Relaxed structures from a DFT study of Al(dmap)(CH3)2 adsorbed on Cu(111)

They can include metastable forms and reference structures, such as a clean host or a free molecule. Learned potentials proposed many of the starting structures, and made any amorphous part.

A slab (AlC7Cu100H18NO), relaxed in rev-vdW-DF2 with the first 50 atoms held:
128
Lattice="12.7551 0 0 -6.3776 11.0463 0 0 0 25" pbc="T T F"
Cu 1.275 0.736 6
Cu 3.826 0.736 6
Cu 6.378 0.736 6
Cu 8.929 0.736 6
Cu 11.48 0.736 6
Cu 0 2.946 6
Cu 2.551 2.946 6
Cu 5.102 2.946 6
Cu 7.653 2.946 6
Cu 10.204 2.946 6
Cu -1.276 5.155 6
Cu 1.275 5.155 6
Cu 3.826 5.155 6
Cu 6.378 5.155 6
Cu 8.929 5.155 6
Cu -2.551 7.364 6
Cu 0 7.364 6
Cu 2.551 7.364 6
Cu 5.102 7.364 6
Cu 7.653 7.364 6
Cu -3.827 9.573 6
Cu -1.276 9.573 6
Cu 1.275 9.573 6
Cu 3.826 9.573 6
Cu 6.378 9.573 6
Cu 0 0 8.083
Cu 2.551 0 8.083
Cu 5.102 0 8.083
Cu 7.653 0 8.083
Cu 10.204 0 8.083
Cu -1.276 2.209 8.083
Cu 1.276 2.209 8.083
Cu 3.826 2.209 8.083
Cu 6.378 2.209 8.083
Cu 8.929 2.209 8.083
Cu -2.551 4.418 8.083
Cu 0 4.418 8.083
Cu 2.551 4.418 8.083
Cu 5.102 4.418 8.083
Cu 7.653 4.418 8.083
Cu -3.827 6.628 8.083
Cu -1.276 6.628 8.083
Cu 1.275 6.628 8.083
Cu 3.826 6.628 8.083
Cu 6.378 6.628 8.083
Cu -5.102 8.837 8.083
Cu -2.551 8.837 8.083
Cu 0 8.837 8.083
Cu 2.551 8.837 8.083
Cu 5.102 8.837 8.083
Cu 0.002 1.474 10.141
Cu 7.647 1.478 10.146
Cu 1.273 3.685 10.143
Cu 6.375 3.687 10.149
Cu -2.555 5.893 10.146
Cu -0.002 5.89 10.143
Cu 2.551 5.893 10.149
Cu 7.647 5.892 10.145
Cu -3.834 8.105 10.147
Cu -1.276 8.103 10.147
Cu 1.277 8.101 10.144
Cu 3.825 8.097 10.147
Cu -0.002 10.312 10.148
Cu 2.551 10.31 10.139
Cu 5.099 10.31 10.141
Cu 2.55 1.475 10.152
Cu 5.096 1.477 10.15
Cu 10.203 1.497 10.185
Cu -1.298 3.671 10.185
Cu 3.824 3.685 10.152
Cu 8.944 3.67 10.192
Cu 5.099 5.892 10.154
Cu 6.372 8.102 10.151
Cu -5.105 10.312 10.152
Cu -2.554 10.313 10.152
Cu 1.276 0.739 12.22
Cu 3.82 0.741 12.219
Cu 6.363 0.738 12.21
Cu 8.907 0.724 12.173
Cu 11.497 0.723 12.183
Cu 0.014 2.945 12.194
Cu 2.548 2.95 12.218
Cu 5.09 2.951 12.219
Cu 7.625 2.95 12.21
Cu -1.275 5.169 12.186
Cu 1.274 5.158 12.206
Cu 3.82 5.159 12.22
Cu 6.369 5.161 12.22
Cu 8.909 5.177 12.197
Cu -2.562 7.381 12.193
Cu 0.002 7.373 12.198
Cu 2.547 7.366 12.216
Cu 5.095 7.367 12.219
Cu 7.642 7.372 12.215
Cu -3.834 9.581 12.217
Cu -1.281 9.58 12.213
Cu 1.266 9.57 12.205
Cu 3.823 9.57 12.198
Cu 6.374 9.572 12.218
Cu 10.192 2.954 12.418
H 9.045 0.427 14.386
H 11.377 1.24 14.642
O 10.195 2.928 14.572
H -0.956 6.14 14.579
H -2.582 6.827 14.784
H 0.034 3.211 14.915
C 10.573 1.715 15.245
C -1.844 6.14 15.234
C 9.41 0.747 15.379
Al 10.139 4.38 15.663
H 8.572 1.22 15.914
H 3.343 10.882 15.917
C 0.179 3.519 15.96
H 0.535 4.558 15.968
H 7.65 4.602 16.176
H -1.535 6.608 16.19
H 0.936 2.866 16.428
C 11.12 2.044 16.656
N -1.105 3.429 16.698
C 8.532 4.383 16.804
H 11.899 1.318 16.952
H 8.316 3.428 17.311
H 10.304 1.992 17.392
H 8.562 5.169 17.578
C -0.925 3.887 18.089
H -0.566 4.925 18.082
H -0.19 3.257 18.619
H -1.888 3.846 18.615

A slab (AlC7Cu100H18NO), relaxed in rev-vdW-DF2 with the first 50 atoms held:
128
Lattice="12.7551 0 0 -6.3776 11.0463 0 0 0 25" pbc="T T F"
Cu 1.275 0.736 6
Cu 3.826 0.736 6
Cu 6.378 0.736 6
Cu 8.929 0.736 6
Cu 11.48 0.736 6
Cu 0 2.946 6
Cu 2.551 2.946 6
Cu 5.102 2.946 6
Cu 7.653 2.946 6
Cu 10.204 2.946 6
Cu -1.276 5.155 6
Cu 1.275 5.155 6
Cu 3.826 5.155 6
Cu 6.378 5.155 6
Cu 8.929 5.155 6
Cu -2.551 7.364 6
Cu 0 7.364 6
Cu 2.551 7.364 6
Cu 5.102 7.364 6
Cu 7.653 7.364 6
Cu -3.827 9.573 6
Cu -1.276 9.573 6
Cu 1.275 9.573 6
Cu 3.826 9.573 6
Cu 6.378 9.573 6
Cu 0 0 8.083
Cu 2.551 0 8.083
Cu 5.102 0 8.083
Cu 7.653 0 8.083
Cu 10.204 0 8.083
Cu -1.276 2.209 8.083
Cu 1.276 2.209 8.083
Cu 3.826 2.209 8.083
Cu 6.378 2.209 8.083
Cu 8.929 2.209 8.083
Cu -2.551 4.418 8.083
Cu 0 4.418 8.083
Cu 2.551 4.418 8.083
Cu 5.102 4.418 8.083
Cu 7.653 4.418 8.083
Cu -3.827 6.628 8.083
Cu -1.276 6.628 8.083
Cu 1.275 6.628 8.083
Cu 3.826 6.628 8.083
Cu 6.378 6.628 8.083
Cu -5.102 8.837 8.083
Cu -2.551 8.837 8.083
Cu 0 8.837 8.083
Cu 2.551 8.837 8.083
Cu 5.102 8.837 8.083
Cu 2.55 1.475 10.141
Cu 7.652 1.477 10.149
Cu -1.279 3.683 10.146
Cu 1.274 3.681 10.143
Cu 3.828 3.684 10.148
Cu 8.924 3.682 10.147
Cu -2.558 5.895 10.148
Cu -0.001 5.894 10.147
Cu 2.553 5.891 10.144
Cu 5.102 5.888 10.147
Cu 1.274 8.102 10.148
Cu 3.827 8.101 10.139
Cu 6.375 8.1 10.142
Cu -5.1 10.31 10.141
Cu -0.005 10.313 10.15
Cu 2.546 10.315 10.146
Cu -0.021 1.462 10.185
Cu 5.101 1.476 10.151
Cu 10.222 1.462 10.195
Cu 6.376 3.683 10.154
Cu 7.649 5.892 10.152
Cu -3.829 8.102 10.152
Cu -1.278 8.103 10.152
Cu -2.552 10.312 10.152
Cu 5.102 10.334 10.186
Cu 1.292 0.735 12.19
Cu 3.826 0.74 12.217
Cu 6.368 0.741 12.218
Cu 8.904 0.741 12.21
Cu 2.553 2.948 12.2
Cu 5.097 2.95 12.22
Cu 0 2.961 12.186
Cu 7.646 2.951 12.219
Cu 10.189 2.968 12.204
Cu -1.286 5.17 12.196
Cu 1.278 5.165 12.197
Cu 3.824 5.157 12.215
Cu 6.371 5.157 12.219
Cu 8.919 5.162 12.218
Cu -2.557 7.37 12.218
Cu -0.005 7.37 12.214
Cu 2.543 7.361 12.205
Cu 5.099 7.361 12.2
Cu 7.651 7.362 12.218
Cu -3.825 9.575 12.219
Cu -1.282 9.577 12.219
Cu 1.261 9.575 12.208
Cu 3.806 9.561 12.171
Cu 6.395 9.557 12.185
Cu 11.473 0.745 12.423
H 3.756 9.389 14.395
O 11.532 0.706 14.583
H 0.696 3.739 14.556
H 6.167 9.956 14.606
H -0.838 4.588 14.841
H 1.402 0.71 14.865
C -0.161 3.819 15.248
C 5.427 10.501 15.233
C 4.177 9.649 15.383
Al -1.095 2.143 15.688
C 1.602 0.994 15.909
H 2.062 1.99 15.915
H 4.408 8.701 15.896
H 3.404 10.193 15.947
H 0.238 4.232 16.196
H 9.228 2.643 16.283
H 2.298 0.262 16.353
C 6.037 10.754 16.634
N 0.333 1.029 16.676
C 10.095 2.301 16.877
H 6.742 9.946 16.903
H 9.781 1.363 17.363
H 5.237 10.777 17.389
H 10.24 3.053 17.67
C 0.592 1.449 18.068
H 1.057 2.444 18.061
H 1.27 0.74 18.572
H -0.357 1.501 18.617

A slab (AlC7Cu100H18NO), relaxed in rev-vdW-DF2 with the first 50 atoms held:
128
Lattice="12.7551 0 0 -6.3776 11.0463 0 0 0 25" pbc="T T F"
Cu 1.275 0.736 6
Cu 3.826 0.736 6
Cu 6.378 0.736 6
Cu 8.929 0.736 6
Cu 11.48 0.736 6
Cu 0 2.946 6
Cu 2.551 2.946 6
Cu 5.102 2.946 6
Cu 7.653 2.946 6
Cu 10.204 2.946 6
Cu -1.276 5.155 6
Cu 1.275 5.155 6
Cu 3.826 5.155 6
Cu 6.378 5.155 6
Cu 8.929 5.155 6
Cu -2.551 7.364 6
Cu 0 7.364 6
Cu 2.551 7.364 6
Cu 5.102 7.364 6
Cu 7.653 7.364 6
Cu -3.827 9.573 6
Cu -1.276 9.573 6
Cu 1.275 9.573 6
Cu 3.826 9.573 6
Cu 6.378 9.573 6
Cu 0 0 8.083
Cu 2.551 0 8.083
Cu 5.102 0 8.083
Cu 7.653 0 8.083
Cu 10.204 0 8.083
Cu -1.276 2.209 8.083
Cu 1.276 2.209 8.083
Cu 3.826 2.209 8.083
Cu 6.378 2.209 8.083
Cu 8.929 2.209 8.083
Cu -2.551 4.418 8.083
Cu 0 4.418 8.083
Cu 2.551 4.418 8.083
Cu 5.102 4.418 8.083
Cu 7.653 4.418 8.083
Cu -3.827 6.628 8.083
Cu -1.276 6.628 8.083
Cu 1.275 6.628 8.083
Cu 3.826 6.628 8.083
Cu 6.378 6.628 8.083
Cu -5.102 8.837 8.083
Cu -2.551 8.837 8.083
Cu 0 8.837 8.083
Cu 2.551 8.837 8.083
Cu 5.102 8.837 8.083
Cu 0.001 1.471 10.144
Cu 5.098 1.474 10.15
Cu 7.649 1.474 10.141
Cu 1.272 3.684 10.145
Cu 3.825 3.685 10.149
Cu 6.373 3.688 10.143
Cu -2.557 5.895 10.148
Cu -0.002 5.892 10.142
Cu 2.552 5.894 10.149
Cu 1.274 8.099 10.149
Cu 3.826 8.099 10.15
Cu -0.002 10.308 10.149
Cu 2.551 10.303 10.137
Cu 5.099 10.308 10.145
Cu 2.55 1.471 10.15
Cu 10.204 1.494 10.182
Cu -1.295 3.675 10.185
Cu 8.945 3.675 10.186
Cu 5.101 5.895 10.151
Cu 7.651 5.891 10.15
Cu -3.829 8.102 10.153
Cu -1.278 8.102 10.151
Cu 6.376 8.101 10.153
Cu -5.104 10.307 10.151
Cu -2.553 10.31 10.153
Cu 1.277 0.733 12.218
Cu 3.822 0.737 12.219
Cu 6.364 0.733 12.209
Cu 8.904 0.706 12.166
Cu 11.493 0.718 12.195
Cu 0.012 2.939 12.189
Cu 2.555 2.945 12.206
Cu 5.092 2.949 12.216
Cu 7.623 2.948 12.183
Cu -1.276 5.183 12.192
Cu 1.276 5.165 12.196
Cu 3.824 5.159 12.216
Cu 6.371 5.159 12.215
Cu 8.919 5.177 12.213
Cu -2.556 7.373 12.221
Cu -0.003 7.372 12.214
Cu 2.549 7.368 12.216
Cu 5.097 7.367 12.219
Cu 7.645 7.37 12.22
Cu -3.831 9.575 12.22
Cu -1.281 9.575 12.218
Cu 1.267 9.566 12.215
Cu 3.823 9.571 12.212
Cu 6.375 9.572 12.222
Cu 10.205 2.956 12.375
H 9.124 1.026 14.285
O 10.153 2.812 14.495
H 0.867 3.224 14.72
H 0.491 4.957 14.77
H 7.467 2.691 14.876
C 9.391 1.754 15.089
C 0.351 4.003 15.308
H 11.05 0.448 15.374
C 8.081 2.255 15.682
Al -1.556 3.69 15.691
C 10.342 0.995 16.017
H -2.578 5.999 15.965
H 0.254 1.24 16.118
H 7.513 1.42 16.122
H 0.907 4.107 16.26
H 8.227 3.037 16.44
H 9.818 0.262 16.656
C -2.465 5.146 16.658
N 11.148 1.94 16.858
H 9.283 4.926 17.041
C -0.252 1.375 17.081
H -1.861 5.518 17.504
H 12.431 0.402 17.596
H 0.336 2.068 17.697
H 9.487 2.542 18.039
C 10.506 2.169 18.175
H -1.674 2.917 18.735
H 10.475 1.228 18.751

A slab (AlC7Cu100H18NO), relaxed in rev-vdW-DF2 with the first 50 atoms held:
128
Lattice="12.7551 0 0 -6.3776 11.0463 0 0 0 25" pbc="T T F"
Cu 1.275 0.736 6
Cu 3.826 0.736 6
Cu 6.378 0.736 6
Cu 8.929 0.736 6
Cu 11.48 0.736 6
Cu 0 2.946 6
Cu 2.551 2.946 6
Cu 5.102 2.946 6
Cu 7.653 2.946 6
Cu 10.204 2.946 6
Cu -1.276 5.155 6
Cu 1.275 5.155 6
Cu 3.826 5.155 6
Cu 6.378 5.155 6
Cu 8.929 5.155 6
Cu -2.551 7.364 6
Cu 0 7.364 6
Cu 2.551 7.364 6
Cu 5.102 7.364 6
Cu 7.653 7.364 6
Cu -3.827 9.573 6
Cu -1.276 9.573 6
Cu 1.275 9.573 6
Cu 3.826 9.573 6
Cu 6.378 9.573 6
Cu 0 0 8.083
Cu 2.551 0 8.083
Cu 5.102 0 8.083
Cu 7.653 0 8.083
Cu 10.204 0 8.083
Cu -1.276 2.209 8.083
Cu 1.276 2.209 8.083
Cu 3.826 2.209 8.083
Cu 6.378 2.209 8.083
Cu 8.929 2.209 8.083
Cu -2.551 4.418 8.083
Cu 0 4.418 8.083
Cu 2.551 4.418 8.083
Cu 5.102 4.418 8.083
Cu 7.653 4.418 8.083
Cu -3.827 6.628 8.083
Cu -1.276 6.628 8.083
Cu 1.275 6.628 8.083
Cu 3.826 6.628 8.083
Cu 6.378 6.628 8.083
Cu -5.102 8.837 8.083
Cu -2.551 8.837 8.083
Cu 0 8.837 8.083
Cu 2.551 8.837 8.083
Cu 5.102 8.837 8.083
Cu -0.006 1.472 10.145
Cu 2.55 1.476 10.148
Cu 5.104 1.476 10.147
Cu 10.199 1.472 10.148
Cu -1.281 3.681 10.14
Cu 1.275 3.682 10.148
Cu 8.927 3.686 10.149
Cu 0 5.893 10.142
Cu 2.553 5.895 10.149
Cu 7.649 5.89 10.148
Cu 1.276 8.106 10.142
Cu 6.375 8.101 10.144
Cu -5.105 10.309 10.144
Cu -2.552 10.312 10.144
Cu 0 10.309 10.143
Cu 5.096 10.312 10.148
Cu 7.652 1.475 10.151
Cu 3.826 3.684 10.152
Cu 6.376 3.683 10.152
Cu -2.559 5.915 10.188
Cu 5.1 5.892 10.152
Cu -3.812 8.088 10.19
Cu -1.298 8.089 10.189
Cu 3.825 8.103 10.151
Cu 2.549 10.312 10.151
Cu 1.267 0.749 12.198
Cu 3.826 0.748 12.205
Cu 6.375 0.742 12.216
Cu 8.922 0.738 12.218
Cu 11.471 0.74 12.212
Cu -0.002 2.942 12.206
Cu 2.549 2.95 12.217
Cu 5.098 2.948 12.218
Cu 7.645 2.944 12.219
Cu 10.195 2.943 12.205
Cu -1.268 5.142 12.171
Cu 8.905 5.144 12.209
Cu 1.281 5.155 12.205
Cu 3.822 5.157 12.218
Cu 6.367 5.154 12.221
Cu 0.022 7.37 12.188
Cu 2.552 7.369 12.218
Cu 5.091 7.366 12.219
Cu 7.625 7.361 12.202
Cu -3.832 9.589 12.188
Cu -1.27 9.596 12.195
Cu 1.272 9.579 12.216
Cu 3.818 9.578 12.219
Cu 6.361 9.574 12.195
Cu -2.562 7.367 12.422
H -1.174 4.996 14.394
O -2.519 7.392 14.58
H -0.457 7.365 14.616
H -4.195 10.567 14.561
H 7.061 9.653 14.826
H -1.216 9.663 14.873
C -1.304 6.997 15.237
C -4.695 9.858 15.245
C -1.197 5.489 15.383
Al -3.706 8.213 15.682
H -2.061 5.093 15.938
H -0.267 5.211 15.905
C -1.365 9.975 15.917
H -1.997 10.872 15.922
H -4.868 10.403 16.195
H 7.403 6.351 16.259
H -0.384 10.21 16.365
C -1.224 7.649 16.639
N -2.033 8.892 16.68
C 8.124 6.931 16.861
H -0.174 7.855 16.914
H 8.777 6.191 17.353
H -1.649 6.966 17.39
H 7.536 7.431 17.649
C -2.273 9.325 18.071
H -2.901 10.225 18.063
H -2.795 8.528 18.616
H -1.322 9.556 18.579
